Relaxed crystal structures

CaSO4 (P21/c), relaxed in r2SCAN+rVV10:
{"group": "P2_1/c", "cell": {"a": 6.329, "b": 6.854, "c": 8.058, "beta": 126.77}, "sites": [["Ca", "4e", 0.1811, 0.1562, 0.2791], ["S", "4e", 0.3121, 0.6627, 0.1969], ["O", "4e", 0.1309, 0.6662, 0.6206], ["O", "4e", 0.1963, 0.5093, 0.2489], ["O", "4e", 0.3327, 0.6025, 0.0309], ["O", "4e", 0.4173, 0.2102, 0.1238]]}

CaSO4 (Pnma), relaxed in r2SCAN+rVV10:
{"group": "Pnma", "cell": {"a": 7.816, "b": 5.261, "c": 6.723}, "sites": [["Ca", "4c", 0.1874, 0.25, 0.1702], ["S", "4c", 0.0564, 0.25, 0.6785], ["O", "4c", 0.8913, 0.25, 0.5765], ["O", "4c", 0.2013, 0.25, 0.5379], ["O", "8d", 0.0684, 0.0198, 0.8067]]}

CaSO4 (P21/c), relaxed in r2SCAN+rVV10:
{"group": "P2_1/n", "cell": {"a": 6.622, "b": 7.798, "c": 5.419, "beta": 93.55}, "sites": [["Ca", "4e", 0.1768, 0.1906, 0.1833], ["S", "4e", 0.6806, 0.0442, 0.2673], ["O", "4e", 0.5722, 0.8852, 0.2006], ["O", "4e", 0.5406, 0.1916, 0.2844], ["O", "4e", 0.8256, 0.075, 0.0728], ["O", "4e", 0.7911, 0.0311, 0.5136]]}

CaSO4 (I-42m), relaxed in r2SCAN+rVV10:
{"group": "I-42m", "cell": {"a": 4.908, "c": 6.135}, "sites": [["Ca", "2b", 0, 0, 0.5], ["S", "2a", 0, 0, 0], ["O", "8i", 0.1726, 0.1726, 0.1419]]}

CaSO4 (Pnma), relaxed in r2SCAN+rVV10:
{"group": "Pnma", "cell": {"a": 9.067, "b": 7.749, "c": 4.384}, "sites": [["Ca", "4a", 0, 0, 0], ["S", "4c", 0.189, 0.25, 0.5861], ["O", "4c", 0.162, 0.25, 0.9191], ["O", "4c", 0.3506, 0.25, 0.5238], ["O", "8d", 0.1225, 0.0904, 0.4648]]}

CaSO4 (P21/c), relaxed in r2SCAN+rVV10:
{"group": "P2_1/c", "cell": {"a": 4.938, "b": 7.479, "c": 9.41, "beta": 114.17}, "sites": [["Ca", "4e", 0.0315, 0.0144, 0.2938], ["S", "4e", 0.3738, 0.2256, 0.0627], ["O", "4e", 0.2553, 0.0938, 0.5739], ["O", "4e", 0.2719, 0.1915, 0.8933], ["O", "4e", 0.2721, 0.0862, 0.1368], ["O", "4e", 0.2963, 0.7369, 0.3625]]}

CaSO4 (P21/c), relaxed in r2SCAN+rVV10:
{"group": "P2_1/c", "cell": {"a": 10.268, "b": 7.53, "c": 9.351, "beta": 118.85}, "sites": [["Ca", "4e", 0.0308, 0.004, 0.7311], ["Ca", "4e", 0.5165, 0.4894, 0.2982], ["S", "4e", 0.185, 0.2797, 0.6182], ["S", "4e", 0.6862, 0.225, 0.5819], ["O", "4e", 0.1454, 0.3065, 0.7495], ["O", "4e", 0.3479, 0.2487, 0.6903], ["O", "4e", 0.1056, 0.1161, 0.5315], ["O", "4e", 0.1461, 0.4347, 0.5108], ["O", "4e", 0.6453, 0.1926, 0.4094], ["O", "4e", 0.8507, 0.2206, 0.6849], ["O", "4e", 0.6378, 0.4112, 0.5906], ["O", "4e", 0.6151, 0.0977, 0.6385]]}

CaSO4 (Pmn21), relaxed in r2SCAN+rVV10:
{"group": "Pmn2_1", "cell": {"a": 6.869, "b": 4.708, "c": 4.657}, "sites": [["Ca", "2a", 0, 0.352, 0.51], ["S", "2a", 0, 0.8423, 0.0181], ["O", "2a", 0, 0.8159, 0.3354], ["O", "2a", 0, 0.1495, 0.9561], ["O", "4b", 0.1727, 0.7009, 0.8929]]}

CaSO4 (P41212), relaxed in r2SCAN+rVV10:
{"group": "P4_12_12", "cell": {"a": 4.681, "c": 13.714}, "sites": [["Ca", "4a", 0.5955, 0.5955, 0], ["S", "4a", 0.0967, 0.0967, 0], ["O", "8b", 0.4097, 0.0524, 0.0004], ["O", "8b", 0.9611, 0.966, 0.0867]]}

CaSO4 (P21/c), relaxed in r2SCAN+rVV10:
{"group": "P2_1/c", "cell": {"a": 4.695, "b": 4.665, "c": 13.797, "beta": 90.23}, "sites": [["Ca", "4e", 0.3443, 0.3396, 0.1251], ["S", "4e", 0.8416, 0.847, 0.125], ["O", "4e", 0.808, 0.1629, 0.1235], ["O", "4e", 0.1518, 0.7934, 0.1242], ["O", "4e", 0.707, 0.7227, 0.2121], ["O", "4e", 0.7005, 0.7136, 0.0403]]}

CaSO4 (P21/c), relaxed in r2SCAN:
{"group": "P2_1/c", "cell": {"a": 4.727, "b": 4.701, "c": 13.853, "beta": 90.16}, "sites": [["Ca", "4e", 0.345, 0.3405, 0.1249], ["S", "4e", 0.8388, 0.8445, 0.1251], ["O", "4e", 0.8053, 0.1578, 0.1231], ["O", "4e", 0.1464, 0.7897, 0.1243], ["O", "4e", 0.7045, 0.7225, 0.2121], ["O", "4e", 0.6983, 0.7114, 0.041]]}
